Relaxed surfaces of Pd4Au3Al (I4/mmm)

Miller indices refer to the conventional cell with roughly a = 4.2 Å, c = 14.8 Å. A slab's termination, or an adsorbate's site, needn't be the most stable one. Unless it was free, the lattice is the bulk crystal's, which may come from another functional.

A (114) slab (4 Al, 12 Au and 16 Pd atoms), relaxed in RPBE:
32
Lattice="5.9517 0 0 2.9758 9.5445 0 0 0 21.3948" pbc="T T F"
Au 5.952 0.08 7.024
Au 2.976 4.817 7.117
Pd 1.574 2.308 7.197
Pd 4.377 2.308 7.197
Au 5.952 4.824 7.17
Al 2.976 0.062 7.424
Pd 4.445 7.325 7.363
Pd 7.458 7.325 7.363
Pd 1.438 0.367 9.452
Pd 4.514 0.367 9.452
Au 5.952 2.86 9.506
Pd 4.454 5.316 9.541
Pd 7.449 5.316 9.541
Au 2.976 2.894 9.583
Al 2.976 7.636 9.588
Au 5.952 7.623 9.625
Au 2.976 1.084 11.812
Au 2.976 5.899 11.77
Al 5.952 5.886 11.807
Au 5.952 1.118 11.888
Pd 1.438 3.611 11.943
Pd 4.514 3.611 11.943
Pd 4.473 8.207 11.853
Pd 7.43 8.207 11.853
Al 2.976 3.915 13.971
Pd 4.482 6.197 14.032
Pd 7.421 6.197 14.032
Pd 1.574 1.67 14.198
Pd 4.377 1.67 14.198
Au 2.976 8.698 14.225
Au 5.952 8.705 14.278
Au 5.952 3.898 14.37

A (114) slab with O added as an adsorbate (8 Al, 24 Au, 1 O and 32 Pd atoms), relaxed in RPBE with the first 32 atoms held:
65
Lattice="2.9758 9.5445 0 -11.9034 0 0 0 0 21.3948" pbc="T T F"
Au -5.952 0.08 5.774
Au 0 0.08 5.774
Pd -10.329 2.308 5.947
Pd -7.526 2.308 5.947
Pd -4.377 2.308 5.947
Pd -1.574 2.308 5.947
Au -8.928 4.817 5.867
Au -5.952 4.824 5.92
Au -2.976 4.817 5.867
Au 0 4.824 5.92
Pd -7.458 7.325 6.113
Pd -4.445 7.325 6.113
Pd -1.506 7.325 6.113
Pd 1.506 7.325 6.113
Al -8.928 0.062 6.174
Al -2.976 0.062 6.174
Pd -10.465 0.367 8.202
Pd -7.39 0.367 8.202
Pd -4.514 0.367 8.202
Pd -1.438 0.367 8.202
Au -8.928 2.894 8.333
Au -5.952 2.86 8.256
Au -2.976 2.894 8.333
Au 0 2.86 8.256
Pd -7.449 5.316 8.291
Pd -4.454 5.316 8.291
Pd -1.497 5.316 8.291
Pd 1.497 5.316 8.291
Al -8.928 7.636 8.338
Al -2.976 7.636 8.338
Au -5.952 7.623 8.375
Au 0 7.623 8.375
Au -8.928 1.066 10.545
Au -8.92 5.865 10.517
Al -5.952 5.856 10.536
Au -2.977 5.895 10.519
Al 0.007 5.858 10.542
Au -5.933 1.104 10.639
Au -2.964 1.07 10.574
Au -0.009 1.102 10.638
Pd -7.43 8.188 10.593
Pd -4.471 8.208 10.588
Pd -1.481 8.205 10.585
Pd 1.493 8.182 10.587
Pd -10.469 3.584 10.68
Pd -7.38 3.578 10.674
Pd -4.483 3.602 10.752
Pd -1.461 3.608 10.751
Al -8.917 3.86 12.715
Al -2.975 4.079 12.834
Pd -7.418 6.162 12.772
Pd -4.528 6.183 12.757
Pd -1.427 6.179 12.755
Pd 1.487 6.158 12.771
Pd -10.313 1.611 12.934
Pd -7.533 1.598 12.931
Pd -4.461 1.535 12.997
Pd -1.469 1.538 12.998
Au -8.901 8.645 12.959
Au -2.99 8.643 12.957
Au 0.014 8.619 13.005
Au -5.959 8.662 13.033
Au -6.003 3.844 13.111
Au 0.057 3.852 13.116
O -2.969 2.709 13.965

A (114) slab with O added as an adsorbate (8 Al, 24 Au, 1 O and 32 Pd atoms), relaxed in RPBE with the first 32 atoms held:
65
Lattice="2.9758 9.5445 0 -11.9034 0 0 0 0 21.3948" pbc="T T F"
Au -5.952 0.08 5.774
Au 0 0.08 5.774
Pd -10.329 2.308 5.947
Pd -7.526 2.308 5.947
Pd -4.377 2.308 5.947
Pd -1.574 2.308 5.947
Au -8.928 4.817 5.867
Au -5.952 4.824 5.92
Au -2.976 4.817 5.867
Au 0 4.824 5.92
Pd -7.458 7.325 6.113
Pd -4.445 7.325 6.113
Pd -1.506 7.325 6.113
Pd 1.506 7.325 6.113
Al -8.928 0.062 6.174
Al -2.976 0.062 6.174
Pd -10.465 0.367 8.202
Pd -7.39 0.367 8.202
Pd -4.514 0.367 8.202
Pd -1.438 0.367 8.202
Au -8.928 2.894 8.333
Au -5.952 2.86 8.256
Au -2.976 2.894 8.333
Au 0 2.86 8.256
Pd -7.449 5.316 8.291
Pd -4.454 5.316 8.291
Pd -1.497 5.316 8.291
Pd 1.497 5.316 8.291
Al -8.928 7.636 8.338
Al -2.976 7.636 8.338
Au -5.952 7.623 8.375
Au 0 7.623 8.375
Au -2.974 1.048 10.55
Au -8.926 1.06 10.55
Al -5.955 5.845 10.531
Au -8.928 5.861 10.509
Au -5.957 1.101 10.625
Au 0.017 1.075 10.6
Al -0.041 5.845 10.578
Au -2.945 5.858 10.554
Pd -7.416 8.159 10.604
Pd -4.448 8.187 10.567
Pd -1.472 8.175 10.615
Pd 1.499 8.174 10.593
Pd -1.466 3.54 10.705
Pd -10.501 3.591 10.698
Pd -7.386 3.589 10.719
Pd -4.485 3.58 10.715
Al -8.999 3.838 12.728
Pd -4.604 6.218 12.694
Pd -7.457 6.045 12.795
Pd 1.476 6.126 12.759
Pd -1.422 6.284 12.823
Pd -4.382 1.504 12.943
Pd -1.501 1.477 12.898
Pd -10.353 1.577 12.928
Pd -7.549 1.646 12.941
Al -3.035 3.646 12.853
Au -8.885 8.575 12.988
Au 0.033 8.633 13.007
Au -5.973 8.67 13.015
Au -3.034 8.669 12.961
Au -5.88 3.807 13.132
Au 0.025 3.806 13.162
O -2.041 4.572 13.973

A (114) slab with O2H added as an adsorbate (8 Al, 24 Au, 1 H, 2 O and 32 Pd atoms), relaxed in RPBE with the first 32 atoms held:
67
Lattice="2.9758 9.5445 0 -11.9034 0 0 0 0 21.3948" pbc="T T F"
Au -5.952 0.08 5.774
Au 0 0.08 5.774
Pd -10.329 2.308 5.947
Pd -7.526 2.308 5.947
Pd -4.377 2.308 5.947
Pd -1.574 2.308 5.947
Au -8.928 4.817 5.867
Au -5.952 4.824 5.92
Au -2.976 4.817 5.867
Au 0 4.824 5.92
Pd -7.458 7.325 6.113
Pd -4.445 7.325 6.113
Pd -1.506 7.325 6.113
Pd 1.506 7.325 6.113
Al -8.928 0.062 6.174
Al -2.976 0.062 6.174
Pd -10.465 0.367 8.202
Pd -7.39 0.367 8.202
Pd -4.514 0.367 8.202
Pd -1.438 0.367 8.202
Au -8.928 2.894 8.333
Au -5.952 2.86 8.256
Au -2.976 2.894 8.333
Au 0 2.86 8.256
Pd -7.449 5.316 8.291
Pd -4.454 5.316 8.291
Pd -1.497 5.316 8.291
Pd 1.497 5.316 8.291
Al -8.928 7.636 8.338
Al -2.976 7.636 8.338
Au -5.952 7.623 8.375
Au 0 7.623 8.375
Au -8.931 1.053 10.546
Al -5.955 5.849 10.538
Au -8.923 5.862 10.515
Au -2.967 5.889 10.528
Al 0.022 5.851 10.528
Au -5.947 1.107 10.615
Au -2.96 1.067 10.553
Au 0.005 1.094 10.62
Pd -7.435 8.175 10.599
Pd -4.467 8.192 10.593
Pd -1.482 8.21 10.586
Pd 1.487 8.172 10.602
Pd -10.463 3.576 10.684
Pd -7.383 3.574 10.667
Pd -4.47 3.599 10.768
Pd -1.466 3.599 10.757
Al -8.91 3.822 12.716
Pd -4.594 6.156 12.701
Pd -1.314 6.19 12.678
Pd -7.45 6.116 12.791
Pd 1.537 6.105 12.807
Pd -7.531 1.537 12.932
Pd -4.396 1.536 12.922
Pd -1.529 1.547 12.938
Pd -10.321 1.578 12.94
Al -2.951 3.708 12.907
Au -8.913 8.614 12.987
Au -5.973 8.628 13.023
Au -2.972 8.595 12.954
Au 0.038 8.639 13.026
Au -6.03 3.784 13.098
Au 0.045 3.811 13.104
O -3.395 4.516 14.491
O -2.202 5.09 15.201
H -2.669 5.726 15.777

A (114) slab with O2H added as an adsorbate (8 Al, 24 Au, 1 H, 2 O and 32 Pd atoms), relaxed in RPBE with the first 32 atoms held:
67
Lattice="2.9758 9.5445 0 -11.9034 0 0 0 0 21.3948" pbc="T T F"
Au -5.952 0.08 5.774
Au 0 0.08 5.774
Pd -10.329 2.308 5.947
Pd -7.526 2.308 5.947
Pd -4.377 2.308 5.947
Pd -1.574 2.308 5.947
Au -8.928 4.817 5.867
Au -5.952 4.824 5.92
Au -2.976 4.817 5.867
Au 0 4.824 5.92
Pd -7.458 7.325 6.113
Pd -4.445 7.325 6.113
Pd -1.506 7.325 6.113
Pd 1.506 7.325 6.113
Al -8.928 0.062 6.174
Al -2.976 0.062 6.174
Pd -10.465 0.367 8.202
Pd -7.39 0.367 8.202
Pd -4.514 0.367 8.202
Pd -1.438 0.367 8.202
Au -8.928 2.894 8.333
Au -5.952 2.86 8.256
Au -2.976 2.894 8.333
Au 0 2.86 8.256
Pd -7.449 5.316 8.291
Pd -4.454 5.316 8.291
Pd -1.497 5.316 8.291
Pd 1.497 5.316 8.291
Al -8.928 7.636 8.338
Al -2.976 7.636 8.338
Au -5.952 7.623 8.375
Au 0 7.623 8.375
Au -8.93 1.053 10.546
Al -5.957 5.848 10.537
Au -8.924 5.861 10.516
Au -2.97 5.882 10.533
Al 0.014 5.851 10.538
Au -5.947 1.104 10.615
Au -2.961 1.064 10.554
Au 0.007 1.093 10.62
Pd -7.434 8.172 10.6
Pd -4.464 8.195 10.588
Pd -1.477 8.2 10.592
Pd 1.489 8.173 10.601
Pd -10.465 3.576 10.678
Pd -7.384 3.574 10.671
Pd -4.474 3.592 10.757
Pd -1.464 3.593 10.758
Al -8.917 3.827 12.716
Pd -4.611 6.171 12.699
Pd -1.331 6.18 12.697
Pd -7.461 6.11 12.798
Pd 1.528 6.12 12.803
Pd -4.394 1.535 12.926
Pd -1.524 1.548 12.936
Pd -10.321 1.575 12.94
Pd -7.528 1.55 12.93
Al -2.969 3.685 12.885
Au -8.912 8.615 12.988
Au -5.975 8.636 13.021
Au -2.976 8.599 12.952
Au 0.033 8.636 13.028
Au -6.011 3.791 13.096
Au 0.064 3.814 13.105
O -2.998 4.802 14.328
O -3.029 4.076 15.654
H -2.914 4.851 16.235

A (114) slab with OH added as an adsorbate (8 Al, 24 Au, 1 H, 1 O and 32 Pd atoms), relaxed in RPBE with the first 32 atoms held:
66
Lattice="2.9758 9.5445 0 -11.9034 0 0 0 0 21.3948" pbc="T T F"
Au -5.952 0.08 5.774
Au 0 0.08 5.774
Pd -10.329 2.308 5.947
Pd -7.526 2.308 5.947
Pd -4.377 2.308 5.947
Pd -1.574 2.308 5.947
Au -8.928 4.817 5.867
Au -5.952 4.824 5.92
Au -2.976 4.817 5.867
Au 0 4.824 5.92
Pd -7.458 7.325 6.113
Pd -4.445 7.325 6.113
Pd -1.506 7.325 6.113
Pd 1.506 7.325 6.113
Al -8.928 0.062 6.174
Al -2.976 0.062 6.174
Pd -10.465 0.367 8.202
Pd -7.39 0.367 8.202
Pd -4.514 0.367 8.202
Pd -1.438 0.367 8.202
Au -8.928 2.894 8.333
Au -5.952 2.86 8.256
Au -2.976 2.894 8.333
Au 0 2.86 8.256
Pd -7.449 5.316 8.291
Pd -4.454 5.316 8.291
Pd -1.497 5.316 8.291
Pd 1.497 5.316 8.291
Al -8.928 7.636 8.338
Al -2.976 7.636 8.338
Au -5.952 7.623 8.375
Au 0 7.623 8.375
Au -8.909 1.069 10.55
Au -2.979 1.056 10.546
Al -0.016 5.846 10.52
Au -8.916 5.895 10.521
Al -5.938 5.853 10.539
Au -2.974 5.862 10.516
Au -5.946 1.097 10.616
Au 0.007 1.112 10.613
Pd -7.426 8.21 10.594
Pd -4.46 8.175 10.601
Pd -1.478 8.172 10.603
Pd 1.495 8.207 10.579
Pd -4.519 3.578 10.675
Pd -1.429 3.578 10.68
Pd -10.417 3.603 10.771
Pd -7.433 3.603 10.796
Al -2.974 3.816 12.717
Pd -7.288 6.17 12.688
Pd 1.341 6.165 12.664
Pd -4.424 6.118 12.803
Pd -1.503 6.088 12.797
Pd -10.348 1.51 12.921
Pd -7.467 1.529 12.927
Pd -4.367 1.552 12.94
Pd -1.576 1.556 12.93
Al -8.948 3.685 12.955
Au -8.933 8.583 12.956
Au -5.917 8.623 13.028
Au -2.954 8.6 12.99
Au -0.013 8.623 13.025
Au -5.866 3.802 13.11
Au -0.033 3.783 13.113
O -8.739 4.431 14.543
H -9.476 4.549 15.162
